Relaxed structures: amorphous Hf72La18Al10 oxide

A learned potential made each cell by melting and quenching, and DFT then relaxed it at 0 K.

A cell of the glass, with its volume free (Al4Hf25La6O65), relaxed in r2SCAN+rVV10:
100
Lattice="11.0169 0 0 0 11.0169 0 0 0 11.0169" pbc="T T T"
O 8.348 2.061 0.07
O 10.353 4.048 0.31
O 7.25 4.432 0.73
O 2.679 4.567 0.719
La 1.091 6.36 0.672
Hf 3.979 1 0.887
O 3.41 7.78 0.853
Hf 7.2 0.865 1.284
Hf 10.32 2.34 1.294
O 2.379 10.614 1.275
Hf 9.019 5.307 1.484
O 4.486 2.903 1.754
O 8.085 7.223 1.778
O 5.013 5.936 1.916
O 1.002 2.718 2.24
O 5.469 0.414 2.274
Hf 6.038 4.288 2.329
O 9.026 0.776 2.37
O 9.231 3.509 2.508
Hf 2.712 3.698 2.571
O 10.55 5.969 2.59
O 0.06 9.948 2.732
O 2.155 5.792 2.81
Hf 3.739 7.264 2.954
O 3.119 1.341 3.118
O 6.847 2.553 3.154
Hf 1.911 10.546 3.298
O 7.511 5.273 3.471
O 2.605 8.751 3.504
Hf 7.428 7.507 3.64
O 5.575 8.051 3.604
Hf 4.981 1.867 3.875
O 4.576 3.908 3.897
Hf 9.786 10.755 3.914
Hf 0.592 5.511 4.199
Hf 8.525 3.38 4.37
O 8.458 9.248 4.433
O 3.873 6.209 4.619
O 0.565 0.345 4.746
O 1.999 3.978 4.71
O 10.323 4.091 4.91
O 6.269 0.985 5.328
O 9.023 1.576 5.272
O 0.239 7.039 5.261
O 3.565 10.408 5.407
O 7.378 7.152 5.642
O 4.181 2.371 5.754
Hf 3.767 4.504 5.846
La 0.632 2.32 5.954
Al 5.151 10.864 5.979
La 4.762 7.563 6.145
O 7.62 3.738 6.178
O 6.048 9.483 6.376
Hf 7.96 8.972 6.606
O 5.44 5.396 6.674
O 2.661 6.007 6.805
Al 10.475 7.215 6.764
Hf 7.519 1.792 6.941
O 9.377 5.857 6.993
O 9.885 8.876 7.045
Hf 7.392 5.628 7.173
O 1.495 8.791 7.153
Hf 2.781 10.259 7.32
O 2.343 1.257 7.429
Al 4.169 2.051 7.504
O 4.649 0.299 7.639
O 3.452 3.635 7.838
O 7.858 10.857 7.833
O 5.931 2.431 8.124
O 7.366 7.755 8.102
O 3.844 8.663 8.12
O 10.706 0.282 8.241
O 0.469 2.964 8.225
Hf 2.203 7.046 8.373
O 0.1 7.13 8.405
O 8.522 2.306 8.6
Hf 0.204 9.311 8.732
La 10.2 4.736 9.005
O 7.655 4.879 9.005
Hf 1.223 1.412 9.231
La 5.8 9.853 9.169
O 1.925 10.477 9.289
O 3.734 6.251 9.412
O 1.485 5.325 9.498
Hf 9.094 0.551 9.614
Hf 3.157 4.169 9.778
Hf 6.817 3.233 9.939
O 9.779 9.629 10.019
O 1.537 8.282 10.173
O 2.851 2.112 10.334
O 5.129 4.398 10.314
O 6.011 7.896 10.536
La 8.306 7.997 10.55
O 10.794 1.209 10.671
O 4.225 10.352 10.694
O 5.809 1.633 10.94
O 9.793 6.365 10.901
O 7.585 10.536 10.868
Hf 4.843 6.476 10.991
Al 2.733 9.39 10.989

A cell of the glass, with its volume free (Al4Hf25La6O65), relaxed in r2SCAN+rVV10:
100
Lattice="10.8371 0 0 0 10.8371 0 0 0 10.8371" pbc="T T T"
O 6.94 7.541 0.105
O 1.916 6.763 0.244
O 5.056 1.442 0.3
O 0.143 1.61 0.413
Hf 7.877 9.356 0.524
O 7.396 2.304 0.644
Hf 0.09 5.616 0.726
O 1.234 9.959 0.713
O 9.445 4.035 0.79
O 6.474 4.856 0.811
O 2.636 2.589 0.92
O 4.494 6.793 0.959
Hf 3.272 0.627 1.11
La 3.907 4.588 1.109
O 4.042 9.563 1.309
O 10.552 7.345 1.634
Al 6.077 1.515 1.773
Hf 6.323 6.737 1.965
O 9.454 9.87 1.972
O 6.849 10.756 1.96
Hf 0.116 0.428 2.07
Hf 7.838 3.913 2.148
La 2.132 8.042 2.228
O 1.141 5.078 2.369
O 8.242 5.933 2.406
O 7.54 8.392 2.402
O 2.041 0.123 2.731
O 4.543 1.004 2.749
O 9.203 1.563 2.715
O 6.498 2.658 3.02
O 5.529 5.216 3.186
Hf 9.306 7.534 3.162
O 5.036 7.839 3.243
Hf 5.006 9.851 3.247
O 0.852 2.225 3.312
Al 1.609 3.81 3.453
O 3.328 3.808 3.469
Hf 8.221 10.703 3.557
O 8.744 3.895 4.015
O 0.417 8.102 4.078
O 10.673 0.036 4.192
Hf 9.976 2.355 4.527
O 3.458 9.795 4.515
O 6.45 10.317 4.541
O 2.681 6.769 4.578
O 8.772 9.012 4.629
Hf 1.963 0.615 4.731
O 9.748 6.214 4.714
Hf 4.725 6.336 4.677
La 4.954 2.955 4.757
O 0.852 4.209 5.055
O 6.898 6.538 5.083
O 8.462 1.152 5.286
Hf 0.875 6.269 5.322
Hf 8.203 5.213 5.624
Hf 10.565 9.315 5.613
O 3.403 1.477 5.867
O 0.629 1.76 5.919
O 4.901 7.822 6
O 1.562 10.043 6.134
O 6.855 3.637 6.163
O 4.478 5.049 6.231
La 6.876 8.886 6.387
O 9.469 3.365 6.499
Hf 3.343 8.933 6.525
O 0.324 7.658 6.635
Hf 7.889 2.202 6.994
O 4.82 10.198 7
Hf 0.641 3.35 7.142
O 9.244 9.207 7.235
O 1.056 5.354 7.408
O 8.648 6.176 7.387
Al 4.537 5.949 7.739
Hf 3.651 0.92 7.844
O 7.663 0.361 7.925
O 3.26 7.244 7.851
O 2.269 2.569 8.11
O 5.329 1.779 8.297
Hf 9.923 7.472 8.326
O 5.968 6.748 8.403
O 2.941 9.776 8.409
O 10.743 0.062 8.682
Al 9.062 10.347 8.702
O 7.854 2.84 8.975
O 10.585 2.892 8.968
Hf 2.013 6.128 9.119
O 0.918 7.984 9.076
O 3.833 5.23 9.245
La 7.506 5.488 9.603
Hf 1.283 9.892 9.558
O 9.001 8.804 9.674
Hf 6.562 1.162 9.763
O 2.664 0.75 9.906
O 9.83 6.122 9.852
Hf 1.544 2.524 10.045
La 4.789 8.217 10.022
O 6.306 10.01 10.14
O 8.576 0.405 10.296
O 1.378 4.509 10.285
Hf 9.264 2.362 10.468

A cell of the glass, with its volume free (Al4Hf26La6O67), relaxed in r2SCAN+rVV10:
103
Lattice="11.1184 0 0 0 11.1184 0 0 0 11.1184" pbc="T T T"
O 10.237 6.426 0.06
Hf 4.64 8.804 0.203
O 4.076 1.136 0.314
Hf 9.964 10.584 0.273
Hf 10.678 4.416 0.401
Hf 4.661 3.142 0.508
O 8.17 0.418 0.63
O 0.845 11.097 0.668
Hf 8.674 7.342 0.806
O 0.623 2.79 1.04
Hf 7.628 2.301 1.129
O 4.286 7.025 1.079
O 6.602 8.107 1.141
Hf 6.119 6.001 1.174
O 2.985 9.68 1.228
O 6.339 3.946 1.525
O 2.152 5.768 1.636
Hf 7.106 10.028 1.605
O 6.099 1.148 2.076
O 9.061 9.116 2.058
Hf 4.091 0.318 2.22
O 7.886 6.234 2.246
O 5.124 9.742 2.153
O 10.041 0.316 2.277
Hf 0.633 1.276 2.329
O 10.414 4.84 2.276
O 3.869 3.106 2.379
O 8.253 2.509 2.988
La 3.216 7.76 3.119
O 2.3 0.415 3.225
La 1.368 4.642 3.448
O 5.221 5.726 3.461
O 7.38 10.479 3.562
Al 4.697 4.034 3.651
La 8.672 4.795 3.803
O 0.398 2.566 3.912
Hf 9.426 10.227 3.871
Hf 6.894 1.391 4.077
O 4.784 0.356 4.191
O 0.033 0.08 4.531
O 5.902 3.088 4.495
O 1.644 8.972 4.535
O 5.082 8.188 4.572
Al 1.701 10.709 4.756
O 3.432 4.106 4.929
O 10.753 5.737 4.929
O 2.273 6.507 4.958
Al 5.743 6.599 4.963
O 9.903 8.6 5.02
O 8.723 0.817 5.053
O 7.484 6.565 5.194
Hf 5.496 9.966 5.414
Hf 10.543 1.89 5.569
O 9.311 3.502 5.713
Hf 0.558 7.534 5.708
O 6.337 0.821 6.031
O 7.367 9.56 5.997
La 4.17 2.091 6.072
O 2.344 0.361 6.2
Hf 8.411 7.857 6.402
O 5.007 6.101 6.51
Hf 3.074 5.382 6.676
Hf 10.474 4.749 6.809
O 0.463 3.037 6.903
O 4.278 9.828 6.895
O 10.179 0.517 7.033
Hf 8.049 0.261 7.076
O 9.938 6.813 7.14
O 1.138 5.863 7.165
O 0.697 8.734 7.36
O 3.096 3.582 7.495
Al 3.073 10.767 7.76
O 7.128 7.443 7.93
O 8.897 9.486 7.996
O 8.039 1.974 8.053
O 3.949 1.159 8.322
Hf 10.82 10.304 8.324
O 6.532 4.483 8.411
O 6.606 10.776 8.488
Hf 5.567 6.166 8.62
O 9.679 4.508 8.655
O 3.534 6.005 8.659
O 1.615 10.992 8.822
La 1.753 2.628 9.04
Hf 8.016 3.523 9.172
La 0.23 6.982 9.18
Hf 7.177 9.013 9.264
O 10.097 0.467 9.741
Hf 5.25 0.58 9.743
O 5.467 7.914 9.705
O 3.794 10.096 9.757
O 1.054 4.973 10.157
O 11.116 9.197 10.157
O 6.288 2.286 10.463
O 2.329 7.787 10.464
O 3.055 3.61 10.611
Hf 1.919 9.814 10.617
O 7.437 6.223 10.739
O 8.565 9.052 10.7
O 4.962 5.121 10.777
Hf 2.928 5.769 10.856
O 6.109 10.201 10.862
O 8.926 3.39 11.099

A cell of the glass, with its volume free (Al4Hf25La6O65), relaxed in r2SCAN+rVV10:
100
Lattice="10.8624 0 0 0 10.8624 0 0 0 10.8624" pbc="T T T"
O 4.2 0.519 0.148
Hf 2.712 7.929 0.241
La 6.877 8.023 0.227
O 9.673 3.419 0.335
O 2.678 2.533 0.422
Hf 0.768 3.146 0.444
Al 9.987 8.019 0.408
O 1.109 5.128 0.622
O 6.697 10.4 0.639
Hf 2.269 0.446 0.655
O 0.394 1.12 0.717
Hf 8.571 5.079 0.73
O 6.672 5.632 0.979
O 4.835 3.975 1.153
O 4.174 6.716 1.22
La 9.142 0.285 1.573
O 8.961 7.166 1.623
O 10.739 9.231 1.605
Hf 4.96 10.295 1.624
O 2.792 9.582 1.773
O 1.85 7.23 1.991
Hf 3.387 3.185 2.301
O 7.768 3.639 2.264
Al 6.104 4.233 2.434
O 1.272 3.359 2.513
O 5.54 8.511 2.47
O 2.897 1.148 2.609
O 9.852 5.092 2.59
Hf 1.062 5.496 2.677
Hf 1.194 8.868 3.041
O 10.095 1.932 3.34
O 5.191 2.867 3.276
O 3.053 5.165 3.285
Al 9.229 6.741 3.348
Hf 4.264 6.987 3.346
O 5.795 5.701 3.408
O 5.534 0.085 3.492
O 8.429 10.213 3.629
O 0.009 7.297 3.791
Hf 1.172 1.678 3.935
Hf 8.953 3.625 3.89
O 7.846 7.566 4.052
Hf 6.704 9.263 4.117
O 0.862 10.514 4.205
O 2.751 8.223 4.381
O 2.94 2.775 4.481
Hf 4.63 1.496 4.676
O 0.826 4.956 4.704
O 7.157 4.085 4.761
O 9.081 5.658 4.937
O 5.46 7.741 4.996
Hf 6.835 6.096 5.19
O 8.543 2.184 5.362
O 3.324 0.273 5.462
Hf 2.663 4.555 5.544
La 9.443 0.165 5.597
O 4.337 5.537 5.688
O 0.543 2.067 5.769
Hf 0.036 6.537 5.886
O 6.895 10.064 5.911
Hf 2.315 9.517 5.994
O 0.493 8.449 6.275
O 5.382 2.323 6.391
Hf 7.337 3.158 6.62
O 1.787 5.97 6.853
O 7.348 7.348 6.985
O 6.621 5.034 7.065
O 1.125 10.723 7.099
O 2.688 3.277 7.156
Al 7.202 9.047 7.282
O 8.976 4.015 7.586
La 4.61 6.838 7.57
O 3.483 9.017 7.561
Hf 1.189 1.812 7.665
O 9.992 6.471 7.666
O 8.592 9.959 7.869
O 7.726 1.767 8.067
Hf 4.318 2.482 8.173
Hf 8.108 5.795 8.37
O 10.347 1.134 8.51
O 2.893 1.123 8.653
O 6.144 9.309 8.69
La 10.787 9.524 8.68
O 5.47 0.907 8.86
O 4.576 4.132 9.129
La 0.971 5.702 9.072
O 0.549 3.314 9.208
Hf 4.154 10.217 9.173
Hf 7.356 0.179 9.297
Hf 9.201 2.74 9.255
O 6.174 6.494 9.378
O 3.237 6.537 9.647
O 7.835 4.301 9.794
O 9.045 6.551 10.145
O 2.203 9.818 10.052
O 0.658 7.722 10.329
O 8.371 1.332 10.503
O 8.977 9.3 10.495
Hf 4.918 5.429 10.634
O 4.537 8.886 10.706
